Relaxed structures: amorphous Fe70B24Ta6

A learned potential made each cell by melting and quenching, and DFT then relaxed it at 0 K.

A cell of the glass, with its volume free (24 B, 70 Fe and 6 Ta atoms), relaxed in r2SCAN:
100
Lattice="10.1979 0 0 0 10.1979 0 0 0 10.1979" pbc="T T T"
Fe 3.334 4.562 0.166
Fe 7.297 6.354 0.177
Fe 0.86 9.829 0.261
Fe 1.043 3.798 0.503
Fe 1.191 7.021 0.511
Fe 5.316 3.006 0.582
Fe 9.411 5.22 0.761
Fe 4.783 0.463 0.906
Fe 3.042 8.505 0.89
B 5.584 5.337 1.004
Fe 6.975 9.413 0.987
Fe 9.086 8.23 1.21
Fe 8.83 0.902 1.414
Fe 0.816 1.824 1.644
B 9.077 3.043 1.626
Fe 3.996 6.471 1.741
B 4.979 8.663 1.737
Fe 3.11 2.627 1.922
B 1.043 8.586 1.904
Fe 7.243 4.448 1.988
Fe 6.891 1.876 2.096
B 8.266 6.372 2.111
Fe 6.397 7.205 2.229
B 0.209 10.123 2.279
Fe 2.047 5.017 2.373
Fe 4.646 4.198 2.469
Fe 10.19 6.676 2.633
Ta 2.649 0.088 2.682
Fe 10.108 4.173 2.995
B 1.614 3.087 3.17
Fe 2.167 7.401 3.164
Fe 4.929 1.8 3.319
Fe 6.117 9.738 3.284
B 5.584 5.812 3.369
Fe 4.36 8.088 3.637
Fe 8.128 7.851 3.721
Fe 8.521 0.149 3.761
Fe 8.362 2.843 3.763
Fe 0.366 1.491 3.883
Fe 0.408 8.932 3.88
Fe 7.841 5.462 4.07
Ta 3.481 5.436 4.43
Fe 2.98 2.188 4.495
B 2.548 8.913 4.53
Fe 5.781 3.992 4.589
B 9.508 4.368 4.934
Fe 0.61 6.188 4.869
Fe 6.739 1.571 4.995
Fe 1.327 3.874 5.084
Fe 5.966 6.999 5.097
Fe 4.372 10.143 5.144
B 9.199 8.54 5.307
Fe 1.707 0.337 5.364
B 4.806 2.144 5.559
Fe 3.261 7.556 5.813
B 9.697 10.139 5.801
Ta 7.145 9.303 5.877
Fe 9.862 2.199 5.995
Fe 7.979 3.676 6.032
Fe 8.556 6.597 6.125
Fe 0.951 8.308 6.065
B 6.743 5.359 6.206
B 1.795 2.186 6.261
Fe 3.452 3.604 6.384
Fe 2.132 5.732 6.791
Fe 4.747 5.745 6.849
Fe 5.871 3.482 6.924
Fe 10.023 4.723 6.938
B 2.55 9.337 6.965
Fe 3.371 1.127 7.189
Fe 5.776 1.1 7.193
B 0.292 6.696 7.165
Fe 8.23 1.152 7.424
Ta 4.744 8.674 7.413
Fe 9.111 8.606 7.513
Ta 0.768 0.445 7.775
Fe 6.881 7.083 7.823
B 9.26 3.003 7.884
Fe 1.516 3.223 8.026
Fe 7.706 4.778 8.146
B 3.324 4.757 8.227
Fe 1.442 7.946 8.4
Fe 4.32 2.912 8.594
Fe 6.762 9.467 8.551
B 4.703 0.592 8.898
B 6.346 3.251 8.879
Fe 9.31 6.488 8.874
B 9.783 4.222 9.025
Fe 1.337 5.424 8.998
Fe 3.494 6.784 9.041
Fe 3.053 9.541 9.05
Fe 5.425 5.165 9.159
B 8.044 8.131 9.426
B 9.925 8.362 9.498
Fe 8.835 10.112 9.482
Fe 9.968 2.045 9.642
Fe 6.589 1.313 9.716
Ta 2.579 1.635 9.902
Fe 5.415 7.899 9.996
Fe 8.003 3.268 10.067

A cell of the glass, with its volume free (24 B, 70 Fe and 6 Ta atoms), relaxed in r2SCAN:
100
Lattice="10.2133 0 0 0 10.2133 0 0 0 10.2133" pbc="T T T"
B 10.12 7.808 0.003
Fe 5.949 6.516 0.323
Fe 1.286 9.426 0.288
Fe 8.064 2.292 0.423
Fe 0.624 5.732 0.367
Fe 6.056 9.197 0.482
Fe 9.003 9.669 0.635
B 10.079 2.725 0.725
B 7.238 0.521 0.804
Fe 3.741 0.03 0.929
Fe 3.706 3.092 1.04
Fe 1.464 1.364 1.078
Fe 6.204 3.691 1.087
Fe 8.658 6.649 1.095
Fe 2.209 7.276 1.339
Fe 8.976 4.316 1.735
B 2.257 5.099 1.677
Fe 4.292 5.534 1.891
B 0.215 0.122 2.185
Fe 5.723 1.179 2.152
Fe 1.171 3.415 2.238
Fe 7.27 8.108 2.361
Ta 10.162 8.137 2.465
Fe 9.557 2.003 2.591
Fe 6.763 5.521 2.56
Fe 4.75 7.903 2.66
Fe 8.087 0.225 2.815
Fe 2.19 9.585 2.806
Fe 3.198 1.654 2.889
Fe 0.536 5.63 2.867
Fe 7.395 2.878 3.007
B 4.305 10.009 2.971
B 1.221 1.263 3.152
Fe 5.06 3.353 3.296
Fe 2.756 4.3 3.69
Fe 8.617 6.498 3.774
Ta 2.547 7.014 3.866
B 6.299 7.046 3.967
B 8.58 8.798 4.13
B 6.777 1.309 4.197
Fe 4.796 5.581 4.227
Fe 0.014 0.07 4.345
Fe 8.963 4.164 4.326
Fe 6.343 9.37 4.439
Fe 4.861 1.02 4.581
Fe 0.749 2.759 4.565
B 3.463 2.507 4.708
Fe 3.662 9.221 4.758
B 1.66 9.057 4.99
Fe 2.225 0.92 5.129
Fe 8.603 1.92 5.168
Fe 0.916 5.385 5.244
B 4.139 3.929 5.279
Fe 6.867 5.409 5.288
Fe 10.179 7.898 5.296
Fe 6.317 3.117 5.426
Fe 7.592 7.652 5.537
B 3.111 5.5 5.684
Ta 4.939 7.451 5.906
Fe 8.674 9.777 6.143
Fe 2.293 3.451 6.231
B 8.064 3.876 6.233
Fe 9.09 5.847 6.331
B 4.939 9.835 6.305
Fe 2.191 7.467 6.406
Fe 6.652 0.852 6.478
Fe 0.291 1.033 6.838
Fe 9.966 3.463 6.774
Ta 4.436 1.971 6.887
Fe 4.777 4.831 6.882
Fe 2.819 9.693 7.095
B 2.226 1.589 7.176
B 0.317 7.23 7.217
B 8.771 7.813 7.221
B 6.687 4.316 7.268
Fe 6.678 8.877 7.38
Fe 6.882 6.41 7.792
B 8.368 4.676 7.856
Ta 1.524 5.244 7.856
Fe 7.703 2.563 8
B 1.307 2.789 8.126
Fe 4.092 6.654 8.185
Fe 9.949 9.146 8.379
Fe 4.797 9.755 8.507
Fe 3.403 3.482 8.588
Fe 9.433 6.41 8.714
Fe 7.783 0.306 8.829
Fe 1.705 7.615 8.903
B 5.71 7.878 8.953
Fe 2.692 1.199 9.147
Fe 5.494 4.318 9.111
Fe 10.151 1.41 9.227
Fe 9.71 3.806 9.199
B 2.899 9.383 9.219
Fe 7.838 7.97 9.484
Ta 5.503 1.641 9.704
Fe 7.739 5.027 9.889
Fe 3.157 5.488 9.999
Fe 1.607 3.496 10.124
Fe 3.981 7.959 10.187

A cell of the glass, with its volume free (24 B, 70 Fe and 6 Ta atoms), relaxed in r2SCAN:
100
Lattice="10.2168 0 0 0 10.2168 0 0 0 10.2168" pbc="T T T"
Fe 4.008 4.373 0.011
Fe 8.272 5.378 0.137
B 0.297 0.172 0.193
B 1.883 4.196 0.165
Fe 1.872 6.479 0.484
Fe 5.839 9.818 0.494
Fe 2.297 0.755 0.587
Fe 9.786 7.272 0.732
Ta 8.067 2.463 0.832
Fe 4.922 2.247 0.909
Fe 8.537 10.005 1.046
Fe 0.074 4.111 1.319
B 5.663 7.769 1.276
Fe 6.19 4.568 1.414
Fe 4.194 6.257 1.412
B 2.527 4.915 1.714
Fe 2.453 2.857 1.773
B 6.742 0.897 1.866
Ta 3.646 8.956 1.923
Fe 0.158 1.336 1.993
Fe 0.914 9.045 1.996
B 3.581 1.13 2.129
B 8.148 4.513 2.051
Fe 7.249 6.637 2.087
B 5.142 0.481 2.39
Fe 4.364 4.262 2.741
Fe 9.561 5.961 2.703
Fe 6.539 9.039 2.711
Fe 2.214 6.761 2.791
Fe 6.542 2.802 2.969
Fe 8.84 8.345 3.019
B 0.942 2.863 3.1
Fe 8.363 0.861 3.263
Fe 9.124 3.253 3.308
Fe 2.107 0.994 3.572
B 6.299 0.777 3.698
Fe 4.399 1.965 3.833
Ta 4.92 6.846 3.809
Fe 7.216 4.857 3.978
Fe 0.083 9.897 4.124
Ta 2.281 4.516 4.204
Fe 4.817 9.663 4.335
Fe 0.441 7.284 4.411
Fe 2.483 8.87 4.374
Fe 9.82 5.079 4.837
B 2.486 6.842 4.81
Fe 7.747 7.019 4.859
Fe 0.301 2.358 5.022
Fe 7.344 9.59 5.005
Fe 7.275 2.044 5.147
B 3.419 0.515 5.17
Ta 5.082 3.913 5.336
B 9.149 8.519 5.331
B 8.69 3.46 5.357
B 6.055 6.022 5.7
Fe 1.674 0.424 6.047
Fe 2.943 2.391 6.021
Fe 3.951 6.368 6.139
Fe 5.684 8.175 6.08
Fe 9.461 0.363 6.279
B 1.499 3.854 6.284
Fe 4.997 0.989 6.435
Fe 0.703 8.566 6.402
Fe 7.588 4.815 6.452
B 3.179 4.48 6.601
Fe 1.585 6.017 6.574
Fe 9.435 6.675 6.747
B 8.726 2.332 6.848
Fe 9.865 4.224 6.951
Fe 7.23 0.593 7.203
Fe 6.647 2.857 7.332
Ta 3.187 8.737 7.302
Fe 8.21 8.685 7.313
Fe 0.641 2.15 7.463
Fe 5.28 5.103 7.663
Fe 6.99 6.744 7.732
B 4.893 7.218 7.95
Fe 4.31 3.03 8.075
B 8.581 5.368 8.216
Fe 2.084 3.871 8.304
Fe 5.63 9.215 8.269
Fe 3.062 1.079 8.447
Fe 0.995 10.176 8.359
Fe 0.865 7.439 8.451
Fe 3.157 6.133 8.631
Fe 8.968 1.054 8.829
Fe 8.748 3.364 8.775
B 8.928 6.933 8.899
Fe 5.944 1.331 9.107
Fe 0.313 5.237 9.193
B 7.417 9.88 9.182
Fe 9.443 8.979 9.299
Fe 6.394 3.823 9.418
B 3.932 9.886 9.595
Fe 5.811 6.211 9.818
Fe 0.686 2.329 9.885
B 2.853 2.671 9.882
Fe 4.308 7.935 9.861
Fe 1.985 8.813 9.941
Fe 7.386 7.998 10.203

A cell of the glass, with its volume free (24 B, 70 Fe and 6 Ta atoms), relaxed in r2SCAN:
100
Lattice="10.2098 0 0 0 10.2098 0 0 0 10.2098" pbc="T T T"
Fe 4.327 8.593 0.03
Fe 5.909 0.215 0.246
B 7.944 4.721 0.166
Fe 8.272 6.989 0.294
B 8.134 0.315 0.369
Fe 7.532 2.342 0.59
Fe 3.361 4.87 0.557
B 3.007 7.046 0.641
Fe 3.111 0.779 0.759
Fe 10.102 1.034 0.981
Fe 5.181 6.466 1.143
Fe 0.938 7.385 1.056
Fe 1.411 2.917 1.179
Fe 10.124 5.148 1.332
Fe 5.981 4.067 1.526
Fe 9.08 9.017 1.523
Fe 6.689 8.4 1.585
B 8.382 3.993 1.697
B 0.849 9.579 1.661
B 4.683 9.768 1.773
Fe 2.786 8.838 1.923
Fe 5.547 1.54 2.106
Fe 3.644 2.907 2.138
Fe 7.377 5.795 2.338
Fe 7.747 0.773 2.447
Fe 2.73 6.378 2.609
Fe 9.699 2.669 2.718
B 3.734 0.66 2.847
B 0.702 6.241 2.857
Fe 9.105 7.248 2.975
Fe 1.696 1.263 3.127
Fe 1.752 4.267 3.118
Fe 4.702 7.9 3.108
Fe 7.368 3.333 3.329
B 7.874 9.006 3.355
Fe 9.692 0.132 3.508
Fe 1.039 8.493 3.467
B 5.322 2.861 3.562
Fe 5.735 9.902 3.579
Fe 9.421 4.844 3.656
Ta 5.002 5.138 3.746
B 6.553 1.616 4.142
Fe 6.829 7.338 4.303
B 8.382 1.785 4.361
B 7.364 5.095 4.469
Fe 3.369 2.749 4.561
Fe 3.152 9.987 4.6
Fe 2.953 7.666 4.706
Fe 0.836 6.544 4.823
B 1.124 10.193 4.767
Fe 7.513 10.157 5.034
Fe 0.904 3.18 5.103
Fe 9.22 8.5 5.125
Fe 2.73 5.09 5.216
Fe 6.177 3.388 5.366
Fe 8.769 6.257 5.614
Fe 9.895 1.113 5.732
Fe 8.715 3.771 5.709
Fe 5.065 8.891 5.675
Fe 4.619 6.594 5.808
Ta 5.022 1.186 5.968
B 4.457 4.352 6.021
Fe 2.048 1.065 6.415
Fe 7.626 1.838 6.526
B 2.474 6.692 6.551
Ta 1.179 8.665 6.606
Fe 6.957 8.041 6.713
Ta 6.558 5.447 6.754
B 3.47 9.805 6.845
Ta 0.746 5.262 6.948
B 6.741 10.091 6.929
Fe 2.758 3.226 6.989
Fe 8.816 9.722 7.2
Fe 0.046 2.799 7.528
B 8.711 5.139 7.47
Fe 5.314 3.238 7.616
B 0.479 0.476 7.695
Fe 3.743 7.842 7.671
Fe 3.643 5.356 7.784
Fe 8.875 7.285 7.83
Fe 5.184 9.567 8.159
Fe 3.873 1.379 8.418
Fe 6.581 1.249 8.528
Fe 7.744 3.5 8.453
Fe 2.468 9.66 8.762
Fe 9.014 1.25 8.853
B 3.757 3.647 8.929
B 7.664 5.664 8.888
Fe 1.831 6.924 8.924
Fe 6.075 7.23 8.928
Fe 1.387 1.611 9.188
Fe 1.636 4.14 9.187
Fe 7.557 9.035 9.205
Fe 9.829 5.525 9.252
Ta 0.061 9.112 9.436
Fe 5.649 4.909 9.457
B 4.031 6.598 9.465
Fe 5.107 2.579 10.14
Fe 9.653 3.239 10.108
B 3.032 2.714 10.178
